Relaxed point defects in ZnCN2 (I-42d)

Each is one defect in a periodic cell, named by the atoms that it adds and removes. Nearby atoms may have rearranged, and its site needn't be the most stable one. Unless it was free, the lattice is the bulk crystal's, which may come from another functional.

Zn in place of one N atom (C16N31Zn17, charge +3), loosely relaxed in r2SCAN:
64
Lattice="8.7869 0 -5.4107 0 -8.7869 -5.4107 0 8.7869 -5.4107" pbc="T T T"
C 6.494 0.633 -14.285
N 8.06 -2.522 -13.905
N 5.959 0.685 -13.182
C 8.174 -1.994 -12.821
N 8.207 -1.467 -11.69
C 6.738 -4.964 -11.545
Zn 6.323 -0.259 -11.543
Zn 2.219 0.412 -11.482
C 6.473 3.962 -11.522
N 4.933 -1.585 -11.254
N 3.806 1.645 -11.269
N 7.283 -5.016 -10.447
N 6.95 4.075 -10.391
C 4.991 -2.213 -10.197
C 3.843 2.186 -10.174
Zn 8.401 -6.651 -10.105
N 7.036 -8.128 -9.971
N 7.292 0.803 -10.045
N 1.655 -0.665 -9.948
Zn 8.059 2.707 -9.729
N 3.746 -6.027 -9.122
N 5.087 -2.829 -9.15
N 3.842 2.724 -9.065
N 4.834 6.185 -9.065
Zn 6.651 -4.045 -8.86
C 2.267 -0.688 -8.884
C 6.766 0.65 -8.914
Zn 2.217 -4.787 -8.84
Zn 2.602 4.2 -8.822
Zn 6.451 5.064 -8.737
N 8.184 -2.757 -8.548
N 0.419 2.178 -8.247
N 2.878 -0.786 -7.832
N 6.198 0.629 -7.845
Zn 4.073 -2.402 -7.559
Zn 4.737 -6.515 -7.493
Zn 4.933 2.278 -7.495
C 8.15 -2.221 -7.446
Zn 3.847 6.707 -7.397
N 6.004 -4.96 -7.227
N 2.797 -3.877 -7.179
C 0.423 1.642 -7.21
N 6.186 3.822 -7.234
N 2.691 5.099 -7.138
N 0.707 -7.069 -6.256
N 8.043 -1.704 -6.34
C 2.268 -3.868 -6.082
Zn 6.563 -0.384 -6.149
Zn 3.176 -0.101 -6.052
C 2.105 5.009 -6.063
N 3.982 1.667 -5.892
N 4.807 -1.489 -5.849
Zn 0.252 0.341 -5.697
N 1.738 -3.813 -4.966
N 1.528 4.993 -4.982
Zn 0.393 -2.397 -4.751
C 3.881 2.224 -4.799
Zn 0.33 6.62 -4.756
C 4.812 -2.052 -4.742
N 1.71 -0.499 -4.674
C 2.131 -0.462 -3.497
N 0.644 2.81 -3.034
N 2.592 -0.534 -2.38
C 0.635 2.258 -1.933

Zn in place of one N atom (C16N31Zn17, charge -1), loosely relaxed in r2SCAN:
64
Lattice="8.7869 0 -5.4107 0 -8.7869 -5.4107 0 8.7869 -5.4107" pbc="T T T"
C 6.489 0.536 -14.222
N 8.182 -2.683 -13.988
N 6.098 0.594 -13.061
C 8.231 -2.211 -12.861
N 8.229 -1.717 -11.729
C 6.496 -4.944 -11.535
Zn 6.695 -0.418 -11.47
Zn 2.08 0.46 -11.46
C 6.634 3.712 -11.483
N 3.687 1.684 -11.289
N 5.108 -1.579 -11.128
Zn 8.047 -6.693 -10.424
N 6.943 -5.004 -10.392
N 7.213 3.687 -10.403
Zn 8.649 2.081 -10.239
C 3.857 2.22 -10.203
N 6.864 -8.221 -9.974
C 5.034 -2.094 -10.017
N 7.231 0.644 -9.873
N 1.543 -0.413 -9.789
N 3.982 2.777 -9.121
N 3.787 -6.108 -9.036
N 5.021 6.094 -8.96
N 5.033 -2.612 -8.905
N 0.351 2.371 -8.885
Zn 6.636 4.814 -8.865
Zn 2.222 -4.65 -8.812
C 6.667 0.601 -8.787
Zn 6.482 -4.015 -8.734
C 2.04 -0.477 -8.677
Zn 2.647 4.232 -8.744
N 8.123 -2.847 -8.499
C 1.23 2.504 -8.131
N 6.089 0.595 -7.701
N 2.504 -0.606 -7.538
Zn 4.833 2.156 -7.453
Zn 4.785 -6.652 -7.445
C 8.181 -2.294 -7.405
Zn 3.85 -2.107 -7.39
N 6.067 3.783 -7.268
N 6.052 -5.107 -7.155
Zn 3.942 6.657 -7.226
N 2.786 -3.8 -7.117
N 2.744 5.17 -7.122
N 0.45 -7.207 -6.462
N 8.164 -1.735 -6.311
Zn 1.68 2.802 -6.204
Zn 6.543 -0.553 -6.139
C 2.243 -3.873 -6.028
Zn 1.695 0.372 -5.953
C 2.172 4.712 -6.025
N 3.678 1.774 -5.903
N 4.946 -1.699 -5.795
N 1.696 -3.898 -4.926
N 2.059 5.362 -4.862
C 3.807 2.215 -4.755
Zn 0.581 6.579 -4.774
Zn 0.398 -2.373 -4.682
C 4.953 -2.197 -4.671
N 1.63 -0.811 -4.38
C 2.182 -0.633 -3.299
N 0.646 2.88 -3.117
N 2.755 -0.509 -2.224
C 0.539 2.247 -2.082

Zn in place of one N atom (C16N31Zn17, charge -3), loosely relaxed in r2SCAN:
64
Lattice="8.7869 0 -5.4107 0 -8.7869 -5.4107 0 8.7869 -5.4107" pbc="T T T"
C 6.578 0.556 -14.159
N 8.148 -2.65 -13.987
N 6.052 0.642 -13.058
C 8.208 -2.151 -12.871
N 8.198 -1.644 -11.747
Zn 6.635 -0.375 -11.471
Zn 2.076 0.442 -11.478
C 6.528 -4.977 -11.404
C 6.3 3.877 -11.366
N 5.086 -1.639 -11.183
N 3.691 1.645 -11.186
Zn 8.251 -6.757 -10.399
N 7.07 -5.116 -10.31
Zn 8.278 2.316 -10.207
N 6.705 3.848 -10.224
C 5.106 -2.168 -10.077
C 3.854 2.158 -10.083
N 7.107 -8.278 -9.851
N 1.587 -0.535 -9.831
N 7.088 0.622 -9.849
N 1.031 2.47 -9.356
N 5.188 -2.686 -8.97
N 3.949 2.717 -9.004
N 3.637 -6.17 -8.926
Zn 2.139 -4.774 -8.919
Zn 2.415 4.102 -8.865
N 4.959 6.238 -8.887
C 2.214 -0.573 -8.777
Zn 6.664 -4.062 -8.68
C 6.596 0.571 -8.733
Zn 6.495 4.941 -8.652
N 8.214 -2.746 -8.565
C 0.821 2.476 -8.166
N 2.801 -0.641 -7.7
N 6.106 0.614 -7.607
Zn 4.726 -6.614 -7.373
C 8.236 -2.251 -7.439
Zn 4.017 -2.196 -7.446
N 2.785 -3.777 -7.258
Zn 4.789 2.164 -7.329
N 2.619 5.058 -7.249
Zn 3.776 6.576 -7.183
N 5.939 -5.018 -7.132
N 5.985 3.85 -7.086
N 8.179 -1.765 -6.316
Zn 1.146 2.754 -6.324
C 2.258 -3.772 -6.157
C 2.032 4.558 -6.169
Zn 6.593 -0.508 -6.056
Zn 2.154 0.649 -6.11
N 5.038 -1.76 -5.797
N 4.238 1.471 -5.593
N 1.737 -3.719 -5.048
N 2.062 5.231 -4.988
Zn 0.615 6.478 -4.791
Zn 0.494 -2.166 -4.741
C 4.956 -2.153 -4.634
C 3.983 2.068 -4.565
N 1.791 -0.676 -4.494
C 2.267 -0.57 -3.369
N 0.413 3.048 -2.98
N 2.776 -0.497 -2.253
C 0.418 2.232 -2.081
N 0.386 1.378 -1.186

Zn in place of one N atom (C16N31Zn17, charge +2, atomic moments summing to 0.6 μB), loosely relaxed in r2SCAN:
64
Lattice="8.7869 0 -5.4107 0 -8.7869 -5.4107 0 8.7869 -5.4107" pbc="T T T"
C 6.523 0.643 -14.204
N 8.099 -2.487 -13.871
N 5.968 0.728 -13.117
C 8.204 -1.883 -12.825
N 8.251 -1.278 -11.731
C 6.695 -4.949 -11.484
Zn 6.301 -0.275 -11.473
Zn 2.25 0.4 -11.545
C 6.564 3.925 -11.465
N 4.956 -1.701 -11.312
N 3.778 1.681 -11.249
N 7.265 -5.051 -10.4
N 7.083 3.938 -10.353
Zn 8.385 -6.684 -10.189
C 5.001 -2.29 -10.232
C 3.796 2.223 -10.149
N 1.718 -0.666 -9.969
Zn 8.236 2.363 -9.994
N 7.09 -8.173 -9.88
N 6.931 0.729 -9.91
N 5.097 -2.871 -9.162
N 3.764 2.773 -9.05
N 4.968 6.119 -9.067
N 3.672 -6.011 -9.041
C 2.34 -0.699 -8.911
Zn 2.104 -4.774 -8.791
Zn 6.698 -4.037 -8.811
C 6.479 0.67 -8.766
Zn 2.215 3.997 -8.783
Zn 6.594 4.951 -8.736
N 8.188 -2.68 -8.564
N 0.731 2.455 -8.454
N 2.955 -0.799 -7.862
N 6.025 0.719 -7.631
C 0.729 1.604 -7.634
Zn 4.102 -2.461 -7.543
Zn 3.872 6.565 -7.457
Zn 4.751 -6.448 -7.437
C 8.153 -2.17 -7.449
Zn 4.83 2.378 -7.445
N 6.051 -4.924 -7.167
N 6.109 3.897 -7.15
N 2.605 5.047 -7.186
N 2.751 -3.857 -7.146
N 0.67 -7.171 -6.324
N 8.049 -1.683 -6.329
C 2.188 -3.848 -6.061
Zn 6.572 -0.365 -6.093
Zn 3.298 -0.123 -6.072
C 2.079 5.006 -6.075
Zn 0.48 0.534 -5.931
N 4.836 -1.53 -5.832
N 3.856 1.736 -5.842
N 1.613 -3.798 -4.972
N 1.552 5.032 -4.97
Zn 0.408 -2.233 -4.765
C 4.884 -2.112 -4.73
N 1.767 -0.538 -4.716
C 3.78 2.256 -4.729
Zn 0.352 6.651 -4.744
C 2.207 -0.507 -3.544
N 0.488 2.88 -3.004
N 2.664 -0.59 -2.423
C 0.559 2.245 -1.958

Zn in place of one N atom (C16N31Zn17, charge -2, atomic moments summing to 0.6 μB), loosely relaxed in r2SCAN:
64
Lattice="8.7869 0 -5.4107 0 -8.7869 -5.4107 0 8.7869 -5.4107" pbc="T T T"
C 6.405 0.509 -14.238
N 8.204 -2.677 -13.99
N 6.005 0.593 -13.083
C 8.238 -2.174 -12.875
N 8.211 -1.664 -11.753
C 6.57 -4.961 -11.455
Zn 6.658 -0.383 -11.51
Zn 2.139 0.48 -11.44
C 6.578 3.766 -11.429
N 3.735 1.697 -11.253
N 5.095 -1.604 -11.16
Zn 8.108 -6.766 -10.265
N 7.047 -5.039 -10.327
N 7.103 3.728 -10.328
Zn 8.586 2.082 -10.178
C 3.934 2.242 -10.17
C 5.06 -2.125 -10.052
N 7.185 0.618 -9.885
N 1.594 -0.476 -9.818
N 4.076 2.824 -9.108
N 3.743 -6.082 -9.017
Zn 2.168 -4.704 -8.886
N 5.092 -2.642 -8.939
N 5.053 6.151 -8.93
C 6.632 0.58 -8.794
Zn 2.443 4.093 -8.8
Zn 6.613 4.843 -8.779
Zn 6.573 -4.005 -8.712
C 2.119 -0.518 -8.716
N 8.172 -2.76 -8.533
N 0.138 2.024 -8.534
C 1.194 2.576 -8.342
N 6.077 0.599 -7.699
N 2.619 -0.621 -7.595
Zn 4.778 -6.594 -7.438
Zn 3.894 -2.169 -7.432
C 8.209 -2.235 -7.424
Zn 4.839 2.2 -7.411
N 2.75 -3.8 -7.209
N 6.1 3.798 -7.173
N 2.711 5.128 -7.214
Zn 3.9 6.616 -7.24
N 6.061 -5.062 -7.137
N 0.501 -7.177 -6.345
N 8.165 -1.711 -6.315
Zn 1.354 2.834 -6.308
Zn 6.5 -0.562 -6.151
C 2.212 -3.817 -6.111
C 2.098 4.674 -6.144
Zn 1.96 0.513 -6.03
N 4.959 -1.781 -5.817
N 3.863 1.633 -5.808
N 1.686 -3.789 -5.003
N 2.039 5.296 -4.949
Zn 0.597 6.546 -4.795
Zn 0.446 -2.239 -4.717
C 4.969 -2.215 -4.666
C 3.868 2.173 -4.706
N 6.801 0.523 -4.57
N 1.703 -0.697 -4.435
C 2.215 -0.572 -3.325
N 0.568 2.882 -3.027
N 2.746 -0.503 -2.224
C 0.521 2.265 -1.978
